Relaxed structures: amorphous Al0.6Zr0.4O1.03N0.44 on 4H-SiC

The learned potential PET-MAD made the insulator by melting and quenching. DFT then relaxed each cell, the stacks only partly.

A periodic stack with two interfaces, and hydrogen caps where the channel is cut (Al27C120H24N23O54Si120Zr18), relaxed in r2SCAN:
386
Lattice="9.2284 5.328 0 -9.2284 5.328 0 0 0 45.2546" pbc="T T T"
Si -1.537 2.643 0.03
Si 1.499 2.642 0.001
Si -0.033 5.328 0.019
Si 3.052 5.308 0.029
Si 4.621 7.985 0.035
Si -0.003 10.637 0.022
Si 6.129 5.33 0.051
C 3.058 1.789 0.6
C -4.636 4.447 0.601
C -1.577 4.441 0.617
C 1.524 4.426 0.623
C 4.587 4.44 0.625
C -3.103 7.125 0.593
C -0.02 7.125 0.592
C 3.055 7.097 0.571
C 1.554 9.737 0.586
C -0.004 1.771 0.666
C 7.669 4.466 0.671
C 6.142 7.102 0.657
Si -3.073 1.774 2.531
Si 0 1.775 2.527
Si 3.075 1.778 2.503
Si -4.617 4.444 2.505
Si -1.548 4.443 2.509
Si 1.537 4.433 2.517
Si 4.609 4.435 2.52
Si 7.686 4.444 2.525
Si -3.081 7.107 2.49
Si -0.003 7.113 2.491
Si 3.068 7.104 2.501
Si 1.544 9.754 2.495
C -1.538 0.888 3.142
C 1.538 0.888 3.142
C -6.152 3.552 3.142
C -3.076 3.552 3.142
C 0 3.552 3.142
C 3.076 3.552 3.142
C 6.152 3.552 3.142
C -4.614 6.216 3.142
C -1.538 6.216 3.142
C 1.538 6.216 3.142
C 4.614 6.216 3.142
C 0 8.88 3.142
Si -1.538 0.888 5.036
Si 1.538 0.888 5.036
Si -6.152 3.552 5.036
Si -3.076 3.552 5.036
Si 0 3.552 5.036
Si 3.076 3.552 5.036
Si 6.152 3.552 5.036
Si -4.614 6.216 5.036
Si -1.538 6.216 5.036
Si 1.538 6.216 5.036
Si 4.614 6.216 5.036
Si 0 8.88 5.036
C -3.076 1.776 5.666
C 0 1.776 5.666
C 3.076 1.776 5.666
C -7.69 4.44 5.666
C -4.614 4.44 5.666
C -1.538 4.44 5.666
C 1.538 4.44 5.666
C 4.614 4.44 5.666
C 7.69 4.44 5.666
C -3.076 7.104 5.666
C 0 7.104 5.666
C 3.076 7.104 5.666
Si -3.076 1.776 7.554
Si 0 1.776 7.554
Si 3.076 1.776 7.554
Si -7.69 4.44 7.554
Si -4.614 4.44 7.554
Si -1.538 4.44 7.554
Si 1.538 4.44 7.554
Si 4.614 4.44 7.554
Si 7.69 4.44 7.554
Si -3.076 7.104 7.554
Si 0 7.104 7.554
Si 3.076 7.104 7.554
C 0 0 8.178
C -4.614 2.664 8.178
C -1.538 2.664 8.178
C 1.538 2.664 8.178
C 4.614 2.664 8.178
C -6.152 5.328 8.178
C -3.076 5.328 8.178
C 0 5.328 8.178
C 3.076 5.328 8.178
C 6.152 5.328 8.178
C -1.538 7.992 8.178
C 1.538 7.992 8.178
Si 0 0 10.071
Si -4.614 2.664 10.071
Si -1.538 2.664 10.071
Si 1.538 2.664 10.071
Si 4.614 2.664 10.071
Si -6.152 5.328 10.071
Si -3.076 5.328 10.071
Si 0 5.328 10.071
Si 3.076 5.328 10.071
Si 6.152 5.328 10.071
Si -1.538 7.992 10.071
Si 1.538 7.992 10.071
C -3.076 1.776 10.702
C 0 1.776 10.702
C 3.076 1.776 10.702
C -7.69 4.44 10.702
C -4.614 4.44 10.702
C -1.538 4.44 10.702
C 1.538 4.44 10.702
C 4.614 4.44 10.702
C 7.69 4.44 10.702
C -3.076 7.104 10.702
C 0 7.104 10.702
C 3.076 7.104 10.702
H -3.076 1.776 11.772
H 0 1.776 11.772
H 3.076 1.776 11.772
H -7.69 4.44 11.772
H -4.614 4.44 11.772
H -1.538 4.44 11.772
H 1.538 4.44 11.772
H 4.614 4.44 11.772
H 7.69 4.44 11.772
H -3.076 7.104 11.772
H 0 7.104 11.772
H 3.076 7.104 11.772
H -3.076 1.776 15.632
H 0 1.776 15.632
H 3.076 1.776 15.632
H -7.69 4.44 15.632
H -4.614 4.44 15.632
H -1.538 4.44 15.632
H 1.538 4.44 15.632
H 4.614 4.44 15.632
H 7.69 4.44 15.632
H -3.076 7.104 15.632
H 0 7.104 15.632
H 3.076 7.104 15.632
C -3.076 1.776 16.702
C 0 1.776 16.702
C 3.076 1.776 16.702
C -7.69 4.44 16.702
C -4.614 4.44 16.702
C -1.538 4.44 16.702
C 1.538 4.44 16.702
C 4.614 4.44 16.702
C 7.69 4.44 16.702
C -3.076 7.104 16.702
C 0 7.104 16.702
C 3.076 7.104 16.702
Si 0 0 17.333
Si -4.614 2.664 17.333
Si -1.538 2.664 17.333
Si 1.538 2.664 17.333
Si 4.614 2.664 17.333
Si -6.152 5.328 17.333
Si -3.076 5.328 17.333
Si 0 5.328 17.333
Si 3.076 5.328 17.333
Si 6.152 5.328 17.333
Si -1.538 7.992 17.333
Si 1.538 7.992 17.333
C 0 0 19.227
C -4.614 2.664 19.227
C -1.538 2.664 19.227
C 1.538 2.664 19.227
C 4.614 2.664 19.227
C -6.152 5.328 19.227
C -3.076 5.328 19.227
C 0 5.328 19.227
C 3.076 5.328 19.227
C 6.152 5.328 19.227
C -1.538 7.992 19.227
C 1.538 7.992 19.227
Si -3.076 1.776 19.85
Si 0 1.776 19.85
Si 3.076 1.776 19.85
Si -7.69 4.44 19.85
Si -4.614 4.44 19.85
Si -1.538 4.44 19.85
Si 1.538 4.44 19.85
Si 4.614 4.44 19.85
Si 7.69 4.44 19.85
Si -3.076 7.104 19.85
Si 0 7.104 19.85
Si 3.076 7.104 19.85
C -3.076 1.776 21.738
C 0 1.776 21.738
C 3.076 1.776 21.738
C -7.69 4.44 21.738
C -4.614 4.44 21.738
C -1.538 4.44 21.738
C 1.538 4.44 21.738
C 4.614 4.44 21.738
C 7.69 4.44 21.738
C -3.076 7.104 21.738
C 0 7.104 21.738
C 3.076 7.104 21.738
Si -1.538 0.888 22.369
Si 1.538 0.888 22.369
Si -6.152 3.552 22.369
Si -3.076 3.552 22.369
Si 0 3.552 22.369
Si 3.076 3.552 22.369
Si 6.152 3.552 22.369
Si -4.614 6.216 22.369
Si -1.538 6.216 22.369
Si 1.538 6.216 22.369
Si 4.614 6.216 22.369
Si 0 8.88 22.369
C -1.538 0.888 24.262
C 1.538 0.888 24.262
C -6.152 3.552 24.262
C -3.076 3.552 24.262
C 0 3.552 24.262
C 3.076 3.552 24.262
C 6.152 3.552 24.262
C -4.614 6.216 24.262
C -1.538 6.216 24.262
C 1.538 6.216 24.262
C 4.614 6.216 24.262
C 0 8.88 24.262
Si 0.011 1.777 24.884
Si -7.688 4.443 24.9
Si -4.6 4.445 24.93
Si -1.531 4.441 24.888
Si 1.546 4.426 24.891
Si 4.61 4.438 24.88
Si -6.153 7.099 24.915
Si -3.078 7.09 24.898
Si 0.004 7.114 24.877
Si 3.077 7.107 24.91
Si 6.151 7.103 24.879
Si -1.544 9.762 24.881
C -3.06 1.771 26.747
C 0.029 1.766 26.743
C -1.482 4.44 26.766
C 1.572 4.406 26.783
C 4.608 4.434 26.754
C -7.685 4.452 26.803
C -6.137 7.089 26.83
C -3.072 7.068 26.789
C 0.016 7.131 26.767
C 3.082 7.116 26.827
C -1.551 9.74 26.772
C -4.564 4.451 26.884
Si -1.495 2.642 27.345
Si 0.074 5.341 27.319
Si 6.147 5.324 27.349
Si -6.139 5.327 27.445
Si 3.077 5.313 27.393
Si 9.195 5.341 27.369
Si -4.602 7.99 27.41
Si -1.55 7.96 27.363
Si 1.53 8.018 27.436
Si 1.542 2.623 27.508
Si -4.553 2.658 27.457
Si -2.962 5.308 27.519
O -1.51 2.59 28.938
O 0.29 5.563 28.93
O 4.708 2.723 29.034
O 6.015 5.317 28.995
O 9.037 5.358 28.971
O -1.641 7.777 29.034
O -6.193 5.175 29.144
O 3.12 5.34 29.082
O 1.601 8.169 29.135
N 1.591 2.563 29.223
O -2.584 5.273 29.177
N 4.67 7.928 29.207
Al 4.612 6.147 29.742
Al -6.012 3.49 29.801
Al -1.065 6.106 29.98
Al -3.126 8.252 30.007
Zr 1.522 4.316 30.422
Al 8.156 5.386 30.453
Zr -2.197 3.352 30.658
Zr -7.235 6.434 30.7
Al 0.854 8.386 30.901
N -0.48 4.393 30.966
O 6.94 4.128 31.065
O -1.871 1.389 31.354
O 4.587 5.991 31.437
O -3.246 7.201 31.413
N -0.394 7.155 31.424
O 2.616 8.394 31.412
N 0.51 10.217 31.388
O 2.262 2.8 31.763
O -5.762 5.533 31.869
O 1.666 5.198 32.327
Al -1.809 7.981 32.334
N -2.584 4.348 32.446
Zr 6.053 5.512 32.584
Al -6.31 4.122 32.825
Zr -0.504 5.278 32.909
Zr -3.782 5.782 32.94
Al 0.128 10.237 33.254
O 4.76 4.225 33.498
O -1.464 9.398 33.464
Zr 2.651 3.877 33.597
N -2.05 6.708 33.704
O 0.287 1.186 33.755
O 1.484 9.192 33.834
O -5.003 4.208 33.978
O 3.265 2.148 34.379
O 5.968 6.206 34.485
N 0.528 4.022 34.643
O 0.393 6.76 34.933
Al 0.418 2.223 35.108
Al 5.226 4.631 35.273
Al 1.284 8.245 35.384
Zr -1.61 7.665 35.501
O 3.46 4.675 35.636
Al -5.034 3.777 35.687
O -3.534 8.312 35.834
Al -2.609 1.61 35.932
Al 0.124 5.295 35.978
O -0.9 1.629 36.185
O -3.395 3.162 36.19
N 2.907 7.893 36.17
N -0.127 9.139 36.239
Zr -5.512 7.338 36.345
O 1.65 1.566 36.363
O -4.744 5.466 36.398
O -1.596 5.831 36.404
O 5.945 5.512 36.827
Zr 2.988 6.022 37.085
Zr -8.833 5.503 37.236
N 1.139 5.467 37.527
Zr -3.037 4.582 37.648
O 3.797 2.875 38.168
N -1.324 3.995 38.543
Al 6.652 5.435 38.47
N -0.832 0.577 38.873
N -4.58 4.01 38.853
O 6.123 7.048 38.931
O -7.542 5.13 38.983
O 3.83 5.658 38.961
O -1.068 6.99 39.046
Zr 0.025 5.431 39.283
Al 4.312 3.938 39.447
O 6.169 4.005 39.398
Al -5.985 4.753 39.7
Zr -1.474 2.507 39.897
Zr 4.469 7.469 40.013
Al -1.767 8.166 40.125
Al -8.898 5.337 40.188
O -0.355 3.991 40.946
O -5.421 5.908 40.999
N 2.984 8.71 41.014
N -0.24 9.066 40.999
O 3.657 3.65 41.117
O 1.21 6.395 41.142
O -2.772 7.233 41.16
O 0.975 1.361 41.258
N -3.161 3.173 41.34
Al 1.309 8.157 41.541
O 4.854 6.06 41.565
O 7.676 6.114 41.696
Zr 2.929 1.944 42.135
Zr -4.765 4.273 42.339
Zr -1.502 4.391 42.565
Al 4.446 4.622 42.585
Al 6.194 6.938 42.551
Al -1.062 9.684 42.594
Al -0.083 1.528 42.775
Al 1.461 5.949 42.83
Al -3.054 7.266 42.845
N 4.537 2.811 43.418
N -3.16 5.449 43.441
O 1.535 7.713 43.436
N -1.701 8.244 43.531
O 1.42 2.485 43.575
N -1.527 2.56 43.553
O -4.485 2.663 43.639
N 0.02 5.243 43.586
O 2.987 5.259 43.555
O 5.916 5.406 43.647
O -6.065 5.462 43.563
N 0.056 10.615 43.623
Si 4.581 2.688 45.188
Si -6.17 5.351 45.231
Si -3.11 5.357 45.208
Si 1.508 7.97 45.153
Si -1.566 8.06 45.202
